Relaxed point defects in AlF3 (P4/nmm)

Each is one defect in a periodic cell, named by the atoms that it adds and removes. Nearby atoms may have rearranged, and its site needn't be the most stable one. Unless it was free, the lattice is the bulk crystal's, which may come from another functional.

One interstitial Cl atom (Al32ClF96, charge +2, atomic moments summing to 0.9 μB), loosely relaxed in r2SCAN:
129
Lattice="0 10.1996 -7.1884 10.1996 0 -7.1884 -10.1996 0 -7.1884" pbc="T T T"
F -0.784 7.581 -18.638
F -2.439 9.427 -18.616
F 1.234 8.935 -18.009
F 3.759 8.938 -18.007
F -2.542 7.641 -16.815
Al 2.511 9.322 -16.768
Al 2.565 5.988 -16.72
F 2.511 7.665 -16.147
F 1.24 5.599 -15.559
F -6.342 9.732 -15.55
F 1.228 9.691 -15.572
F 3.814 9.712 -15.622
F -0.507 3.798 -15.475
F 3.82 5.647 -15.467
F 6.289 8.934 -15.052
F -3.867 6.335 -15.01
F -1.25 6.301 -15.015
Al -2.547 7.64 -15.035
F -3.848 8.971 -15.042
F -1.22 8.95 -15.043
Al -0.005 5.11 -14.377
Al -5.064 10.182 -14.37
Al 0.004 10.177 -14.364
Al 5.025 10.174 -14.428
Al 2.782 2.739 -13.729
F 1.337 3.844 -13.713
F 1.224 1.214 -13.581
F 3.999 3.957 -13.59
F -1.356 0.437 -13.331
F 7.641 7.681 -13.27
F -9.783 8.942 -13.259
F 4.497 8.934 -13.268
F -3.82 4.499 -13.245
F -1.193 4.497 -13.163
F -5.621 6.317 -13.172
F 0.535 6.321 -13.197
F 4.681 6.374 -13.167
F -2.527 7.663 -13.246
F -5.649 8.948 -13.236
F 0.54 8.932 -13.197
F -2.511 2.473 -12.584
F 2.557 7.602 -12.602
F -7.662 7.689 -12.625
Al -2.718 0.815 -12.063
Cl 0.336 1.45 -12.096
Al -2.556 4.196 -12.027
Al -9.317 7.625 -12.01
Al 0.888 7.629 -12.003
Al -5.983 7.654 -12.023
Al 4.225 7.67 -12.015
F 2.515 2.557 -11.938
F -2.575 5.852 -11.468
F -4.318 7.698 -11.46
F 7.566 5.877 -11.437
Al -2.547 7.636 -11.435
F -0.772 7.597 -11.409
Al 7.647 7.628 -11.419
F 5.893 7.784 -11.436
F -2.484 9.408 -11.396
F -1.148 1.272 -10.842
F -3.808 3.749 -10.799
F 6.397 3.771 -10.803
F -8.881 6.38 -10.79
F 1.321 6.372 -10.772
F 3.852 6.431 -10.751
F 1.293 8.884 -10.754
F 3.811 8.955 -10.808
F -3.747 1.234 -10.711
F -1.305 3.755 -10.749
F 8.899 3.841 -10.729
F -6.373 6.427 -10.748
F 2.465 0.814 -10.169
F -5.871 2.462 -10.164
F 4.354 2.482 -10.173
Al -7.639 2.555 -10.152
F 0.779 2.621 -10.082
Al 2.623 2.578 -10.075
F -7.563 4.318 -10.105
F 2.618 4.326 -10.148
F -2.61 7.559 -9.651
Al 2.583 9.321 -9.563
Al -4.243 2.548 -9.525
Al 6.016 2.535 -9.541
Al 9.329 2.566 -9.541
Al 2.577 6 -9.534
Al -0.896 2.641 -9.405
F -2.564 2.529 -8.934
F 7.676 2.526 -8.908
F 2.576 7.669 -8.928
F -0.535 1.25 -8.382
F -4.633 3.861 -8.381
F 5.611 3.851 -8.393
F 1.244 5.617 -8.377
F 5.63 1.247 -8.339
F 9.724 1.211 -8.333
F -4.571 1.281 -8.306
F -7.587 2.55 -8.28
F 2.562 2.562 -8.311
F -0.562 3.893 -8.277
F 3.841 5.624 -8.328
F 1.28 9.667 -8.317
F -1.337 8.875 -8.044
F -3.888 6.311 -7.906
Al -2.632 7.577 -7.883
F -1.259 6.326 -7.811
Al -0.17 9.947 -7.411
Al -5.044 5.148 -7.185
Al 5.103 5.085 -7.183
Al 0.029 5.133 -7.147
F 1.217 1.248 -6.55
F 3.826 1.216 -6.546
F -6.338 1.294 -6.488
Al 2.548 2.551 -6.509
F 3.882 3.837 -6.521
F 1.258 3.88 -6.533
F -3.756 4.564 -6.09
F -3.85 0.508 -5.98
F -1.247 0.51 -6.027
F 6.245 0.476 -6.014
F 0.576 6.386 -6.046
F -1.182 4.609 -5.94
F -2.499 2.539 -5.417
Al -2.517 0.867 -4.811
Al -2.529 4.209 -4.821
F 2.532 2.546 -4.742
F -3.754 1.268 -3.563
F -1.24 1.304 -3.581
F 2.483 0.79 -2.919
F 0.801 2.61 -2.891
